Relaxed structures: amorphous Ga85Zr15 oxide

A learned potential made each cell by melting and quenching, and DFT then relaxed it at 0 K.

A cell of the glass, with its volume free (Ga34O63Zr6), relaxed in r2SCAN+rVV10:
103
Lattice="10.7309 0 0 0 10.7309 0 0 0 10.7309" pbc="T T T"
O 9.922 8.085 0.16
O 6.712 9.066 0.28
Ga 5.457 5.708 0.43
O 8.615 2.553 0.522
O 1.375 10.374 0.471
O 1.46 3.664 0.563
O 4.214 10.435 0.611
O 6.825 4.435 0.66
Ga 2.314 6.6 0.727
O 3.423 8.06 0.669
O 4.404 2.584 0.818
Ga 7.6 10.625 0.786
Ga 8.752 4.439 1.026
O 3.635 5.253 1.273
Ga 5.102 8.688 1.272
O 6.357 1.25 1.384
O 8.656 6.117 1.776
O 5.807 6.97 1.757
O 0.983 6.761 2.049
Ga 9.923 7.514 1.952
Zr 4.429 0.951 2.125
Ga 1.024 3.044 2.226
Ga 9.079 1.843 2.275
Ga 1.128 10.51 2.294
O 8.474 0.094 2.512
O 0.185 1.387 2.528
O 10.049 3.783 2.502
O 2.753 2.818 2.924
O 5.241 9.657 2.852
Ga 3.546 4.501 3.014
Ga 7.192 6.825 2.986
O 0.117 9.126 3.035
O 8.477 8.149 3.082
O 7.93 2.882 3.307
O 2.611 0.293 3.367
O 5.184 4.41 3.79
Ga 9.137 9.657 3.838
O 5.283 1.4 4.007
Ga 6.283 2.936 4.026
O 2.954 8.164 3.99
O 2.527 5.391 4.208
O 7.541 5.429 4.168
Zr 1.345 7.171 4.177
Ga 4.69 8.554 4.222
Zr 9.126 4.307 4.455
O 10.545 5.651 4.515
O 5.854 7.184 4.478
Ga 2.183 1.412 4.82
O 1.291 2.975 5.257
Ga 5.984 5.449 5.267
O 10.535 8.056 5.454
O 9.035 10.189 5.576
Ga 5.073 0.668 5.662
O 9.135 2.769 5.823
O 6.504 3.478 5.79
O 4.707 9.601 5.79
Ga 2.086 4.608 5.918
O 0.835 0.58 5.964
O 3.532 1.544 6.234
O 1.543 6.362 6.298
Ga 10.332 6.402 6.377
Ga 0.254 9.583 6.447
O 8.839 5.35 6.519
O 6.489 0.828 6.812
Zr 10.707 2.216 6.891
O 1.915 8.925 6.894
Ga 7.525 2.458 6.976
O 3.681 4.422 6.973
O 6.054 5.843 7.1
Ga 3.694 9.017 7.218
O 0.702 4.097 7.313
Ga 8.373 10.174 7.304
O 8.835 1.218 7.747
Ga 3.743 2.722 7.742
O 3.625 7.238 7.756
Ga 7.635 5.264 7.89
Ga 1.764 7.308 8.085
O 6.908 9.382 8.145
O 10.018 9.565 8.104
Ga 4.569 5.742 8.252
O 10.719 6.627 8.254
Ga 5.782 0.22 8.586
O 7.489 3.526 8.56
O 4.164 9.965 8.736
O 5.068 1.975 8.77
O 10.605 2.361 9.011
O 7.985 6.734 9.012
O 2.493 2.977 9.07
Zr 0.762 4.217 9.326
Ga 6.76 8.066 9.428
O 1.561 8.623 9.457
Ga 9.056 1.556 9.641
O 4.758 4.467 9.713
Ga 9.655 6.716 9.735
O 5.397 6.888 9.696
O 7.122 0.906 9.767
O 2.051 5.856 9.761
Ga 10.723 9.582 9.997
O 9.802 4.951 10.275
Ga 2.92 9.573 10.323
Zr 6.204 2.682 10.468
O 9.349 10.725 10.608
Ga 3.243 3.698 10.66

A cell of the glass, with its volume free (Ga34O63Zr6), relaxed in r2SCAN+rVV10:
103
Lattice="10.7913 0 0 0 10.7913 0 0 0 10.7913" pbc="T T T"
O 2.853 4.017 0.09
O 5.528 0.223 0.239
O 0.169 2.042 0.192
Ga 10.567 5.433 0.344
O 9.895 10.132 0.546
Ga 1.991 1.603 0.608
O 9.153 6.662 0.74
Ga 2.593 5.606 0.971
Ga 5.961 9.388 1.047
O 2.014 10.486 1.026
O 9.496 4.08 1.131
O 6.819 4.977 1.105
O 4.271 6.402 1.231
O 7.759 9.104 1.284
Zr 5.767 1.816 1.55
O 0.935 5.685 1.736
Ga 8.397 5.378 1.912
Ga 10.69 2.841 1.965
O 7.408 1.033 2.169
O 1.771 2.553 2.169
Ga 5.22 5.212 2.185
O 4.02 1.217 2.323
Ga 3.348 10.179 2.349
Zr 8.908 10.582 2.432
O 4.974 9.268 2.57
O 5.228 3.467 2.746
O 10.235 1.302 2.894
O 2.609 8.288 2.955
Ga 3.367 2.938 3.09
O 3.006 4.813 3.071
O 10.366 9.314 3.351
O 10.586 3.834 3.683
Ga 1.313 5.037 3.749
O 8.198 5.542 3.724
O 5.458 6.281 3.714
Ga 1.333 9.236 3.883
Ga 4.078 7.648 3.966
O 2.521 10.693 3.986
O 7.872 9.542 4.083
O 0.436 6.546 4.419
O 8.383 1.559 4.629
Ga 10.081 2.207 4.623
Ga 6.638 5.365 4.812
O 3.5 2.517 4.923
Ga 9.652 5.703 4.928
Ga 9.505 9.015 4.977
O 5.548 0.652 5.099
Ga 6.338 9.727 5.066
Ga 3.637 0.678 5.25
O 4.739 8.862 5.288
Ga 6.833 1.946 5.442
O 3.168 6.985 5.517
O 6.747 3.763 5.713
O 1.544 4.534 5.665
O 9.087 7.359 5.681
O 0.803 9.042 5.652
Ga 1.385 7.226 6.042
O 0.281 1.709 6.084
O 9.498 4.365 6.186
Ga 3.035 3.691 6.265
O 6.697 6.322 6.378
O 9.526 10.08 6.474
O 2.697 0.408 6.785
O 7.013 9.3 6.813
Ga 7.874 7.603 6.996
Ga 3.893 8.219 6.962
Zr 0.612 0.025 7.101
O 7.518 1.722 7.235
Ga 8.196 3.514 7.289
O 4.361 4.372 7.319
O 0.37 6.349 7.32
Ga 8.29 0.04 7.615
Zr 0.41 4.308 7.569
O 2.18 8.062 7.659
Ga 5.722 5.504 7.793
O 2.142 3.28 7.94
O 5.059 7.258 8.145
O 4.464 9.674 8.147
O 4.903 1.661 8.338
O 9.718 3.249 8.441
O 7.292 4.614 8.479
Ga 3.423 0.361 8.558
O 9.868 0.464 8.618
Ga 6.092 8.951 8.694
O 7.961 7.813 8.807
Ga 1.244 7.067 8.951
O 1.563 10.536 8.958
O 7.276 10.391 9.156
Zr 3.812 3.399 9.278
Ga 6.283 1.198 9.503
O 0.471 5.319 9.499
Ga 9.602 1.926 9.739
O 5.154 5.16 9.654
O 0.092 8.239 9.907
O 3.113 1.563 10.005
Ga 4.489 6.864 10.134
O 7.794 2.278 10.153
Ga 6.821 4.09 10.214
O 2.633 6.847 10.195
O 5.697 8.239 10.428
Zr 8.885 8.436 10.53
Ga 0.787 9.908 10.511
O 5.469 2.847 10.612

A cell of the glass, with its volume free (Ga34O63Zr6), relaxed in r2SCAN+rVV10:
103
Lattice="10.8658 0 0 0 10.8658 0 0 0 10.8658" pbc="T T T"
O 5.583 6.747 0.06
Zr 6.135 1.666 0.444
O 6.861 3.669 0.446
Ga 2.288 4.155 0.511
O 8.122 1.268 0.737
O 2.546 10.805 0.67
O 2.895 6.728 0.803
Zr 0.756 7.095 0.933
Ga 6.258 5.332 0.967
Ga 1.093 1.086 1.069
O 0.75 5.033 1.05
O 7.973 5.954 1.332
O 5.361 10.343 1.297
O 9.566 3.552 1.365
O 6.969 8.462 1.783
O 4.699 1.992 1.888
Ga 3.77 0.331 2.001
Ga 9.066 1.965 2.172
O 3.007 4.315 2.225
O 1.216 8.422 2.285
O 10.656 1.036 2.416
Ga 3.648 6.089 2.38
O 10.131 6.642 2.441
Ga 8.438 7.5 2.512
Ga 10.403 4.756 2.605
O 5.394 5.444 2.584
O 2.245 1.462 2.749
Ga 5.743 9.361 2.983
Ga 3.501 2.826 3.124
O 9.286 9.198 3.264
O 8.022 1.274 3.505
O 4.07 10.206 3.512
Ga 0.169 8.857 3.667
O 9.578 3.494 3.914
O 3.025 6.925 3.865
O 0.755 4.927 4.047
Ga 0.601 1.094 4.094
Ga 6.521 5.516 4.072
O 5.395 7.824 4.115
O 7.819 6.811 4.195
O 6.804 3.685 4.449
O 6.766 9.932 4.408
O 1.211 10.239 4.403
Ga 8.524 10.511 4.486
Ga 1.504 6.398 4.751
Ga 8.152 2.538 4.896
O 3.849 2.727 4.869
Ga 2.95 10.205 4.918
O 1.14 2.488 5.205
O 0.227 7.665 5.167
O 9.954 0.675 5.27
Ga 7.012 8.281 5.292
Ga 10.769 3.872 5.359
O 5.214 5.309 5.405
Ga 5.306 3.471 5.585
Zr 4.319 7.092 5.661
O 8.594 9.053 5.959
O 3.344 8.856 6.135
O 2.598 6.056 6.2
O 7.628 1.297 6.259
O 3.02 0.564 6.368
Ga 9.662 7.639 6.372
O 9.284 3.228 6.482
Ga 2.118 2.103 6.725
O 6.071 7.527 6.707
O 0.251 4.969 6.935
Ga 9.583 1.343 6.996
O 8.618 6.218 6.952
O 5.63 2.951 7.287
Ga 3.717 10.078 7.505
O 5.434 10.494 7.529
O 0.525 1.679 7.742
Ga 1.96 5.163 7.651
O 2.818 3.506 7.779
Ga 9.358 4.648 7.765
Zr 6.522 1.121 8.029
Ga 6.821 6.366 8.048
O 10.392 8.174 8.04
O 5.042 5.66 8.393
O 8.661 0.951 8.574
Ga 1.262 8.149 8.591
O 2.28 9.742 8.567
Ga 4.601 3.781 8.714
O 7.833 4.922 8.94
O 2.225 6.563 8.86
O 7.358 7.784 9.164
O 10.147 3.787 9.336
Ga 0.309 2.262 9.483
Ga 9.176 7.968 9.502
O 5.295 2.187 9.553
O 4.317 8.609 9.947
O 6.632 0.02 9.956
Ga 3.992 6.504 9.956
O 3.655 4.576 10.218
Ga 8.909 0.209 10.286
O 9.951 6.553 10.386
O 1.086 8.544 10.402
Ga 2.743 9.43 10.402
O 10.693 0.781 10.509
Zr 8.869 4.77 10.739
Zr 6.359 8.876 10.72
O 8.738 9.302 10.678
O 1.642 2.528 10.802

A cell of the glass, with its volume free (Ga34O63Zr6), relaxed in r2SCAN+rVV10:
103
Lattice="11.0236 0 0 0 11.0236 0 0 0 11.0236" pbc="T T T"
O 4.891 1.21 0.052
O 7.852 0.712 0.18
O 4.562 9.645 0.242
Ga 1.046 1.071 0.32
O 1.705 10.426 0.534
O 10.84 5.449 0.589
O 5.262 5.989 0.876
O 6.795 3.361 0.995
Ga 9.112 4.706 0.957
O 8.407 6.425 0.973
Ga 6.768 7.369 1.009
O 10.347 1.152 1.216
O 1.618 2.729 1.185
O 2.664 5.218 1.168
Ga 5.192 4.156 1.254
O 2.621 7.981 1.447
O 10.557 8.286 1.389
Ga 4.616 10.999 1.49
Ga 7.93 10.836 1.88
Ga 1.021 5.254 2.021
Ga 3.939 6.813 2.064
O 7.891 8.954 2.076
O 5.589 7.805 2.371
Ga 1.099 8.404 2.44
O 9.642 3.853 2.49
O 6.177 10.837 2.482
Ga 9.213 7.675 2.573
O 3.569 0.829 2.722
Ga 10.105 2.012 2.854
O 4.47 3.669 2.913
Zr 2.479 2.607 3.081
O 0.66 6.684 3.159
O 8.652 0.831 3.27
O 0.738 1.663 3.491
Ga 6.138 9.175 3.465
O 1.491 4.352 3.646
O 8.386 6.286 3.619
O 1.365 9.566 3.744
O 3.477 6.696 3.85
Ga 8.892 4.462 4.141
O 4.444 9.61 4.109
O 7.363 3.317 4.2
O 9.723 8.513 4.202
Ga 5.541 3.222 4.33
Ga 3.8 0.335 4.645
Ga 1.854 6.015 4.591
O 9.792 2.719 4.785
Ga 8.208 1.692 4.879
O 2.664 1.906 4.989
Ga 3.339 8.399 5.039
O 5.297 1.511 5.086
O 6.961 8.735 5.085
Zr 0.249 9.242 5.416
Zr 8.572 7.339 5.484
Zr 0.623 1.853 5.616
O 1.705 7.635 5.581
O 10.763 0.147 5.651
O 9.414 5.374 5.685
O 2.956 10.181 5.924
O 5.419 4.098 6.047
O 2.59 5.046 6.088
O 4.587 7.425 6.204
Ga 4.365 5.593 6.44
O 7.627 1.387 6.539
O 9.965 8.026 6.666
Ga 6.025 8.501 6.725
Zr 5.903 2.207 7.038
O 0.071 3.26 7.192
O 7.331 7.257 7.238
Ga 10.208 4.863 7.255
O 1.62 1.246 7.397
O 0.822 9.374 7.542
Ga 2.213 10.543 7.548
O 0.494 6.099 7.736
Ga 2.086 5.221 7.911
O 4.502 1.381 7.992
O 5.751 9.634 8.089
Ga 0.014 7.865 8.233
O 3.916 5.375 8.256
O 8.827 5.182 8.399
Ga 0.975 2.399 8.679
O 6.789 2.562 9.035
Ga 7.86 6.94 8.992
O 3.141 10.239 9.111
O 1.559 4.113 9.311
Ga 7.72 4.106 9.318
O 9.55 7.601 9.446
O 6.598 5.553 9.536
Ga 3.832 0.881 9.574
O 10.867 1.376 9.746
Ga 5.384 8.918 9.706
Ga 4.762 5.759 9.903
O 4.097 7.529 9.854
O 1.041 7.759 9.917
O 2.352 1.837 10.039
O 6.918 8.072 10.312
O 8.975 3.48 10.584
O 4.358 3.949 10.59
Zr 2.572 8.892 10.638
Ga 9.397 1.668 10.754
Ga 6.51 1.999 10.823
Ga 2.524 3.744 10.871
Ga 10.578 7.18 10.921

A cell of the glass, with its volume free (Ga34O63Zr6), relaxed in r2SCAN+rVV10:
103
Lattice="10.7368 0 0 0 10.7368 0 0 0 10.7368" pbc="T T T"
Ga 5.793 2.059 0.177
Ga 9.258 7.082 0.185
O 3.372 7.768 0.243
O 9.314 3.634 0.29
O 10.449 0.595 0.565
Ga 7.698 4.579 0.613
Ga 2.626 1.429 0.67
Ga 9.023 1.817 0.671
Ga 7.133 8.993 0.696
O 10.565 6.068 0.975
O 1.407 3.588 1.106
O 4.26 2.261 1.188
O 7.676 7.272 1.204
O 0.799 8.702 1.3
O 7.235 1.981 1.397
Ga 3.046 4.71 1.589
Ga 10.011 9.812 1.591
Ga 10.504 4.252 1.682
Ga 4.364 7.551 1.697
O 5.657 8.858 1.796
O 8.099 10.18 1.8
O 4.655 5.736 1.99
Ga 0.682 7.169 2.338
O 7.709 4.845 2.443
O 2.294 1.235 2.505
O 9.796 2.44 2.522
O 1.883 5.761 2.682
Ga 7.149 0.707 2.785
Ga 7.835 6.692 2.976
O 5.329 0.424 3.058
Ga 0.528 1.384 3.115
Ga 4.069 1.866 3.109
O 9.549 7.39 3.121
O 3.63 8.249 3.223
O 3.56 3.756 3.283
O 10.47 10.46 3.276
O 10.398 4.654 3.54
O 6.21 7.049 3.823
Zr 5.449 9.179 3.901
Zr 5.076 5.299 4.004
Zr 8.559 3.594 4.1
O 1.008 7.937 4.103
O 7.834 1.621 4.22
Zr 1.639 4.518 4.433
O 0.963 2.387 4.671
O 6.377 3.77 4.697
O 7.191 9.745 4.672
Ga 10.099 6.763 4.811
Ga 2.762 7.784 4.792
O 3.265 5.913 4.902
Ga 0.217 9.641 4.904
O 8.4 5.793 4.954
O 4.407 1.722 5.085
O 1.801 10.568 5.154
O 4.287 8.932 5.538
Ga 8.015 0.326 5.612
O 9.834 0.317 5.807
O 0.606 5.714 5.763
O 9.854 8.354 5.801
O 9.26 3.277 5.903
Zr 2.573 1.435 5.971
Ga 5.849 2.483 6.043
O 2.692 3.618 5.981
O 5.379 5.769 6.078
Ga 10.468 1.993 6.2
Ga 7.181 5.914 6.331
O 2.014 8.088 6.565
Ga 3.882 4.81 6.731
O 6.886 1.146 6.864
Ga 3.414 9.199 7.139
O 7.149 7.577 7.202
Ga 8.835 8.341 7.322
O 1.057 1.773 7.409
O 5.099 3.504 7.485
O 3.204 0.238 7.553
Zr 1.07 6.625 7.649
O 7.681 4.688 7.693
O 2.849 5.625 7.959
O 8.555 10.004 7.966
O 9.753 6.883 8.062
O 4.191 8.215 8.434
Ga 9.262 5.115 8.621
Ga 5.965 7.83 8.637
Ga 7.058 0.331 8.702
Ga 6.097 4.49 8.724
O 0.321 4.697 8.741
Ga 1.858 0.652 8.825
O 0.663 9.973 8.941
O 5.412 6.139 9.223
O 1.581 7.478 9.341
O 5.595 1.066 9.461
Ga 3.491 6.609 9.496
Ga 9.734 10.417 9.504
O 8.505 1.093 9.692
O 6.663 9.194 9.656
O 2.151 2.24 9.774
Ga 1.561 3.977 9.924
O 8.269 5.796 10.019
O 6.355 3.777 10.385
O 3.027 5.002 10.471
Ga 1.875 8.906 10.51
O 2.673 10.578 10.464
O 9.272 8.904 10.636

A cell of the glass, with its volume free (Ga34O63Zr6), relaxed in r2SCAN+rVV10:
103
Lattice="10.6659 0 0 0 10.6659 0 0 0 10.6659" pbc="T T T"
O 3.396 10.462 0.115
Zr 6.333 6.175 0.209
Ga 3.387 1.744 0.258
Ga 0.357 2.841 0.44
Ga 8.404 8.22 0.372
O 10.354 1.09 0.467
O 5.311 8.055 0.614
Ga 5.136 9.894 0.598
O 4.244 5.711 0.849
O 8.355 10.012 0.768
O 4.415 3.087 1.046
O 6.018 0.744 1.116
O 1.605 4.208 1.068
Ga 0.802 7.589 1.349
O 9.709 3.909 1.375
O 6.668 4.444 1.378
O 0.926 9.468 1.389
O 7.739 6.974 1.584
Ga 9.945 10.385 1.767
Ga 4.13 7.46 1.922
O 2.48 1.461 2.071
Ga 2.389 10.266 2.151
Ga 8.183 3.972 2.369
Ga 0.378 4.751 2.371
O 2.377 7.082 2.447
O 10.522 6.461 2.546
O 4.083 9.384 2.487
Zr 4.865 4.384 2.624
O 7.957 2.204 2.686
Ga 6.35 1.217 2.801
O 9.419 8.856 2.89
O 5.191 6.388 3.01
O 10.251 0.575 3.399
O 3.083 4.389 3.548
Zr 8.637 7.134 3.498
O 5.069 2.331 3.56
Ga 2.319 2.553 3.594
O 0.658 3.491 3.693
O 7.215 0.123 3.946
O 8.464 5.021 3.892
O 1.925 9.657 3.906
Ga 2.557 6.189 4.064
Ga 8.785 1.423 4.21
Ga 3.628 9.202 4.435
O 5.782 4.625 4.584
O 6.932 7.673 4.641
Zr 10.617 9.61 4.742
O 3.764 7.397 4.861
Ga 5.461 6.465 4.995
O 2.576 1.662 5.13
O 9.94 7.699 5.098
Ga 5.673 2.864 5.212
O 7.516 2.586 5.335
O 1.414 5.749 5.369
O 4.916 9.949 5.412
Ga 0.398 3.777 5.527
O 9.949 2.224 5.587
Zr 6.836 9.62 5.613
O 8.888 10.455 5.738
Ga 8.15 4.319 5.845
O 9.823 4.962 6.282
O 1.018 9.891 6.328
Ga 0.008 6.654 6.437
Ga 1.871 0.818 6.566
O 4.334 5.705 6.702
O 1.731 3.719 6.817
O 5.093 2.923 6.939
O 7.053 5.528 6.857
O 6.665 0.561 7.099
Zr 8.749 1.366 7.115
Ga 2.561 5.454 7.199
O 6.924 8.248 7.208
Ga 5.51 4.645 7.615
O 3.338 0.445 7.734
O 8.212 3.219 7.667
O 1.45 6.876 7.658
Ga 5.064 1.232 7.844
O 0.514 1.466 7.823
O 9.675 7.348 7.916
Ga 7.954 6.772 8.095
Ga 1.373 3.148 8.532
O 4.138 8.413 8.65
Ga 5.898 8.775 8.616
O 8.974 0.406 8.91
O 2.651 4.571 8.954
Ga 2.973 9.74 8.994
Ga 0.53 7.655 9.12
O 1.137 9.515 9.148
Ga 0.169 0.43 9.405
Ga 8.64 3.817 9.353
O 5.601 4.737 9.437
O 4.72 1.972 9.489
O 10.462 3.616 9.472
O 8.049 5.513 9.63
O 7.17 7.738 9.646
O 6.104 10.312 9.589
O 1.808 2.025 10.006
Ga 7.609 0.607 10.273
O 7.548 2.499 10.258
Ga 5.795 3.137 10.445
O 1.773 6.974 10.491
Ga 2.643 5.342 10.609
O 10.088 7.767 10.651
